Relaxed crystal structures

Y7Sc4AsN12 (P3m1), relaxed in r2SCANh:
{"group": "P3m1", "cell": {"a": 6.701, "c": 8.305}, "sites": [["Sc", "1a", 0, 0, 0], ["Sc", "3d", 0.5054, 0.4946, 0.0065], ["N", "1b", "1/3", "2/3", 0.162], ["N", "3d", 0.8427, 0.1573, 0.142], ["As", "1c", "2/3", "1/3", 0.3865], ["Y", "3d", 0.1637, 0.8363, 0.3186], ["N", "1a", 0, 0, 0.4999], ["N", "3d", 0.5108, 0.4892, 0.4994], ["Y", "1b", "1/3", "2/3", 0.6845], ["Y", "3d", 0.8349, 0.1651, 0.6781], ["N", "1c", "2/3", "1/3", 0.8515], ["N", "3d", 0.1697, 0.8303, 0.8383]]}

Y7Sc4SbN12 (P3m1), relaxed in r2SCANh:
{"group": "P3m1", "cell": {"a": 6.735, "c": 8.306}, "sites": [["Sc", "1a", 0, 0, 0], ["Sc", "3d", 0.5029, 0.4971, 0.0031], ["N", "1b", "1/3", "2/3", 0.1593], ["N", "3d", 0.8409, 0.1591, 0.1442], ["Sb", "1c", "2/3", "1/3", 0.3562], ["Y", "3d", 0.1652, 0.8348, 0.3225], ["N", "1a", 0, 0, 0.4988], ["N", "3d", 0.5018, 0.4982, 0.5035], ["Y", "1b", "1/3", "2/3", 0.6805], ["Y", "3d", 0.8346, 0.1654, 0.6773], ["N", "1c", "2/3", "1/3", 0.8489], ["N", "3d", 0.1684, 0.8316, 0.8414]]}

Y7MnSc4N12 (Cm), relaxed in r2SCANh:
{"group": "Cm", "cell": {"a": 11.64, "b": 6.641, "c": 8.183, "beta": 91.22}, "sites": [["Sc", "2a", 0.002, 0, -0.005], ["Sc", "2a", 0.5145, 0, 0.0094], ["Sc", "4b", 0.7584, 0.2456, 0.0062], ["N", "2a", 0.3392, 0, 0.158], ["N", "2a", 0.851, 0, 0.1476], ["N", "4b", 0.5975, 0.2287, 0.168], ["Mn", "2a", 0.6724, 0, 0.3312], ["Y", "2a", 0.1734, 0, 0.3271], ["Y", "4b", 0.9236, 0.2507, 0.3287], ["N", "2a", 0.0065, 0, 0.501], ["N", "2a", 0.4966, 0, 0.5111], ["N", "4b", 0.7513, 0.2374, 0.4928], ["Y", "2a", 0.3393, 0, 0.6789], ["Y", "2a", 0.8375, 0, 0.6687], ["Y", "4b", 0.589, 0.2473, 0.6724], ["N", "2a", 0.6744, 0, 0.849], ["N", "2a", 0.1735, 0, 0.8499], ["N", "4b", 0.9249, 0.2477, 0.8476]]}

Y7Sc4AlN12 (Cm), relaxed in r2SCANh:
{"group": "Cm", "cell": {"a": 11.603, "b": 6.672, "c": 8.184, "beta": 89.89}, "sites": [["Sc", "2a", 0.002, 0, -0.005], ["Sc", "2a", 0.4969, 0, 0.0034], ["Sc", "4b", 0.7411, 0.2439, 0.0056], ["N", "2a", 0.3293, 0, 0.1549], ["N", "2a", 0.8102, 0, 0.1727], ["N", "4b", 0.5751, 0.258, 0.1457], ["Al", "2a", 0.6946, 0, 0.3491], ["Y", "2a", 0.1622, 0, 0.3219], ["Y", "4b", 0.9168, 0.2535, 0.3246], ["N", "2a", -0.0026, 0, 0.4985], ["N", "2a", 0.4885, 0, 0.5036], ["N", "4b", 0.7397, 0.2306, 0.4861], ["Y", "2a", 0.328, 0, 0.6765], ["Y", "2a", 0.8298, 0, 0.6752], ["Y", "4b", 0.5782, 0.2465, 0.6678], ["N", "2a", 0.6623, 0, 0.847], ["N", "2a", 0.1583, 0, 0.8411], ["N", "4b", 0.9086, 0.2511, 0.8421]]}

Y7Sc4AlN12 (Cm), relaxed in HSEsol:
{"group": "Cm", "cell": {"a": 11.492, "b": 6.617, "c": 8.114, "beta": 89.92}, "sites": [["Sc", "2a", 0.002, 0, -0.005], ["Sc", "2a", 0.4982, 0, 0.0027], ["Sc", "4b", 0.7428, 0.2445, 0.0041], ["N", "2a", 0.3303, 0, 0.1538], ["N", "2a", 0.8125, 0, 0.1701], ["N", "4b", 0.5771, 0.2558, 0.1467], ["Al", "2a", 0.6904, 0, 0.3451], ["Y", "2a", 0.1632, 0, 0.3216], ["Y", "4b", 0.917, 0.2528, 0.3238], ["N", "2a", -0.002, 0, 0.4979], ["N", "2a", 0.4915, 0, 0.5011], ["N", "4b", 0.7409, 0.232, 0.4859], ["Y", "2a", 0.3291, 0, 0.6744], ["Y", "2a", 0.8304, 0, 0.6731], ["Y", "4b", 0.5794, 0.2469, 0.6675], ["N", "2a", 0.6632, 0, 0.846], ["N", "2a", 0.1597, 0, 0.8411], ["N", "4b", 0.91, 0.2509, 0.8417]]}

Y7Sc4VN12 (Cm), relaxed in r2SCANh:
{"group": "Cm", "cell": {"a": 11.543, "b": 6.667, "c": 8.159, "beta": 89.86}, "sites": [["Sc", "2a", 0.002, 0, -0.005], ["Sc", "2a", 0.501, 0, 0.0055], ["Sc", "4b", 0.7459, 0.245, 0.0054], ["N", "2a", 0.3318, 0, 0.1553], ["N", "2a", 0.8165, 0, 0.1679], ["N", "4b", 0.5831, 0.2444, 0.157], ["V", "2a", 0.6697, 0, 0.3286], ["Y", "2a", 0.165, 0, 0.3257], ["Y", "4b", 0.9154, 0.2508, 0.3263], ["N", "2a", -0.0014, 0, 0.4992], ["N", "2a", 0.5021, 0, 0.4948], ["N", "4b", 0.7457, 0.2421, 0.4942], ["Y", "2a", 0.3317, 0, 0.6755], ["Y", "2a", 0.8304, 0, 0.6701], ["Y", "4b", 0.5822, 0.2476, 0.6689], ["N", "2a", 0.6651, 0, 0.8469], ["N", "2a", 0.1626, 0, 0.8463], ["N", "4b", 0.9148, 0.2483, 0.8465]]}

Y7Sc4ReN12 (P3m1), relaxed in r2SCANh:
{"group": "P3m1", "cell": {"a": 6.642, "c": 8.14}, "sites": [["Y", "1a", 0, 0, 0], ["Y", "3d", 0.1667, 0.8333, 0.3473], ["Y", "3d", 0.5012, 0.4988, 0.0034], ["Sc", "1b", "1/3", "2/3", 0.6768], ["Sc", "3d", 0.8302, 0.1698, 0.6677], ["Re", "1c", "2/3", "1/3", 0.3418], ["N", "1a", 0, 0, 0.5177], ["N", "1b", "1/3", "2/3", 0.1741], ["N", "1c", "2/3", "1/3", 0.826], ["N", "3d", 0.1679, 0.8321, 0.8266], ["N", "3d", 0.5083, 0.4917, 0.5123], ["N", "3d", 0.827, 0.173, 0.1803]]}

Y7Sc4AlN12 (Pm), relaxed in r2SCANh:
{"group": "Pm", "cell": {"a": 5.773, "b": 6.676, "c": 8.208, "beta": 89.98}, "sites": [["Sc", "1a", 0.0162, 0, 0.0044], ["Sc", "1b", 0.006, 0.5, -0.003], ["Sc", "2c", 0.5023, 0.244, 0.0031], ["N", "1a", 0.6798, 0, 0.1466], ["N", "1b", 0.6713, 0.5, 0.1505], ["N", "2c", 0.1702, 0.2542, 0.1444], ["Al", "1a", 0.3427, 0, 0.3773], ["Y", "1b", 0.336, 0.5, 0.3188], ["Y", "2c", 0.8412, 0.245, 0.3197], ["N", "1a", 0.035, 0, 0.4853], ["N", "1b", 0.0022, 0.5, 0.4947], ["N", "2c", 0.4956, 0.2301, 0.485], ["Y", "1a", 0.6755, 0, 0.6747], ["Y", "1b", 0.6714, 0.5, 0.6713], ["Y", "2c", 0.1722, 0.2515, 0.6715], ["N", "1a", 0.3433, 0, 0.8429], ["N", "1b", 0.3393, 0.5, 0.836], ["N", "2c", 0.8374, 0.252, 0.8345]]}

Y7Sc4AlN12 (P3m1), relaxed in r2SCANh:
{"group": "P3m1", "cell": {"a": 6.673, "c": 8.199}, "sites": [["Sc", "1a", 0, 0, 0], ["Sc", "3d", 0.5046, 0.4954, 0.0045], ["N", "1b", "1/3", "2/3", 0.1552], ["N", "3d", 0.8362, 0.1638, 0.1465], ["Al", "1c", "2/3", "1/3", 0.3756], ["Y", "3d", 0.1655, 0.8345, 0.3212], ["N", "1a", 0, 0, 0.4985], ["N", "3d", 0.5125, 0.4875, 0.4859], ["Y", "1b", "1/3", "2/3", 0.6763], ["Y", "3d", 0.8339, 0.1661, 0.6725], ["N", "1c", "2/3", "1/3", 0.847], ["N", "3d", 0.1689, 0.8311, 0.8363]]}
